Relaxed structures from a DFT study of one Ru atom on free-standing monolayer 1H-MoTe2 with two Te vacancies, one in each face and as close as they can be

They can include metastable forms and reference structures, such as a clean host or a free molecule. Learned potentials proposed many of the starting structures, and made any amorphous part.

A slab (Mo21RuTe40, net moment 2 μB), relaxed in r2SCAN+rVV10:
62
Lattice="15.928 3.0653 0 -10.6187 12.2614 0 0 0 18" pbc="T T F"
Te -1.744 3.029 7.115
Te 1.738 3.023 7.114
Te 8.847 3.056 7.147
Te 12.44 3.06 7.114
Te 3.531 6.137 7.147
Te 8.856 9.2 7.147
Te -7.126 12.258 7.114
Te 3.556 12.302 7.114
Te 7.055 12.31 7.113
Te -3.535 6.142 7.152
Te 7.078 6.131 7.153
Te -1.772 9.196 7.157
Te 1.755 9.197 7.152
Te -3.536 12.251 7.152
Te 5.286 3.048 7.313
Te -0.003 6.08 7.328
Te 10.644 6.12 7.313
Te -5.356 9.223 7.328
Te 5.304 9.225 7.313
Te 0.043 12.286 7.328
Mo 1.97 1.135 9.013
Mo -0.002 3.871 9.015
Mo 10.63 3.932 8.989
Mo 7.171 4.134 8.987
Mo -3.398 4.159 8.994
Mo 3.398 4.155 8.989
Mo 13.958 4.206 9.013
Mo -5.311 7.041 8.995
Mo 5.303 7.049 8.987
Mo -1.869 7.207 8.998
Mo 1.866 7.209 8.996
Mo 8.761 7.21 8.987
Mo 0 10.107 8.998
Mo -7.269 10.328 9.015
Mo -3.447 10.275 8.998
Mo 3.405 10.305 8.994
Mo 7.206 10.307 8.989
Mo -5.321 13.125 8.994
Mo 5.304 13.052 9.012
Mo -1.869 13.339 8.996
Mo 1.956 13.391 9.015
Ru 15.926 3.065 9.654
Te 5.287 3.054 10.665
Te 0 6.094 10.68
Te 10.639 6.118 10.665
Te -5.345 9.214 10.681
Te 5.309 9.222 10.665
Te 0.029 12.281 10.681
Te 8.845 3.063 10.834
Te -3.538 6.138 10.839
Te 3.538 6.135 10.834
Te 7.078 6.131 10.821
Te -1.772 9.196 10.841
Te 1.761 9.195 10.839
Te 8.851 9.195 10.834
Te -3.537 12.256 10.839
Te -1.76 3.037 10.887
Te 1.762 3.034 10.882
Te 12.419 3.076 10.882
Te -7.112 12.267 10.887
Te 3.557 12.285 10.887
Te 7.052 12.285 10.882

A slab (Mo21RuTe40, net moment 2 μB), relaxed in r2SCAN+rVV10:
62
Lattice="15.928 3.0653 0 -10.6187 12.2614 0 0 0 18" pbc="T T F"
Te -1.727 3.234 7.048
Te 7.264 12.075 6.992
Te -0.038 12.282 7.138
Te 1.63 3.022 7.18
Te 5.209 2.993 7.206
Te 8.863 3.06 7.217
Te 3.517 6.092 7.216
Te 7.076 6.063 7.223
Te 10.672 6.116 7.19
Te -3.513 6.162 7.202
Te 0.033 6.222 7.186
Te 5.352 9.149 7.191
Te 8.91 9.122 7.216
Te -5.268 9.199 7.19
Te -1.741 9.243 7.218
Te 1.841 9.278 7.228
Te -3.64 12.289 7.234
Te 3.679 12.379 7.222
Te 12.591 3.146 7.307
Te -7.515 12.213 7.364
Mo 5.119 0.984 9
Mo 1.08 1.165 9
Mo 3.451 4.03 9
Mo 7.024 4.009 9
Mo -3.51 4.11 9
Mo 10.641 4.125 9
Mo -0.032 4.19 9
Mo 14.375 4.568 8.999
Mo 5.301 7.122 9
Mo 8.893 7.082 9
Mo -5.266 7.165 9
Mo -1.739 7.183 9
Mo 1.786 7.206 9
Mo -7.124 10.008 9
Mo 7.106 10.138 9
Mo -3.539 10.235 9
Mo 0.038 10.301 9
Mo 3.673 10.268 9
Mo 5.789 12.853 9
Mo 1.664 13.19 9
Mo -1.763 13.276 9
Ru 4.017 14.407 9
Te -7.515 12.213 10.636
Te 12.592 3.146 10.693
Te 1.63 3.022 10.819
Te 5.209 2.993 10.793
Te 8.863 3.06 10.783
Te 3.517 6.092 10.783
Te 7.076 6.063 10.777
Te 10.672 6.116 10.809
Te -3.513 6.162 10.797
Te 0.033 6.222 10.813
Te 5.351 9.149 10.809
Te 8.91 9.122 10.784
Te -5.268 9.199 10.809
Te -1.741 9.243 10.781
Te 1.841 9.278 10.771
Te -3.64 12.289 10.765
Te 3.679 12.378 10.778
Te -0.038 12.282 10.862
Te -1.727 3.234 10.951
Te 7.265 12.075 11.008

A slab (Mo21RuTe40), relaxed in r2SCAN+rVV10:
62
Lattice="15.928 3.0653 0 -10.6187 12.2614 0 0 0 18" pbc="T T F"
Te -1.756 3.021 7.114
Te 1.727 3.016 7.113
Te 8.837 3.049 7.146
Te 12.429 3.053 7.113
Te 3.52 6.129 7.146
Te 8.845 9.193 7.146
Te -7.136 12.25 7.114
Te 3.546 12.296 7.115
Te 7.045 12.302 7.113
Te -3.545 6.135 7.15
Te 7.067 6.123 7.152
Te -1.782 9.19 7.156
Te 1.745 9.19 7.151
Te -3.545 12.243 7.151
Te 5.275 3.041 7.312
Te -0.014 6.073 7.327
Te 10.633 6.113 7.313
Te -5.365 9.216 7.327
Te 5.293 9.217 7.313
Te 0.033 12.279 7.328
Mo 1.959 1.128 9.012
Mo -0.013 3.864 9.015
Mo 10.62 3.924 8.989
Mo 3.387 4.147 8.988
Mo 7.162 4.127 8.986
Mo -3.409 4.153 8.993
Mo 13.947 4.199 9.013
Mo -5.321 7.033 8.995
Mo 5.291 7.041 8.986
Mo -1.88 7.2 8.997
Mo 1.855 7.202 8.995
Mo 8.75 7.203 8.986
Mo -0.01 10.1 8.998
Mo -7.279 10.319 9.015
Mo -3.457 10.268 8.997
Mo 3.395 10.299 8.994
Mo 7.196 10.299 8.988
Mo 5.294 13.045 9.013
Mo -5.33 13.117 8.993
Mo -1.88 13.333 8.995
Mo 1.947 13.385 9.016
Ru 5.297 15.32 9.653
Te 5.276 3.046 10.663
Te -0.011 6.087 10.679
Te 10.628 6.111 10.664
Te -5.355 9.206 10.68
Te 5.298 9.213 10.664
Te 0.019 12.275 10.681
Te 8.835 3.056 10.834
Te -3.549 6.131 10.839
Te 3.527 6.127 10.833
Te 7.067 6.124 10.82
Te -1.782 9.189 10.84
Te 1.75 9.188 10.838
Te 8.84 9.188 10.833
Te -3.547 12.248 10.838
Te -1.772 3.031 10.886
Te 1.751 3.026 10.881
Te 12.408 3.069 10.883
Te -7.122 12.259 10.885
Te 3.547 12.277 10.887
Te 7.042 12.276 10.881
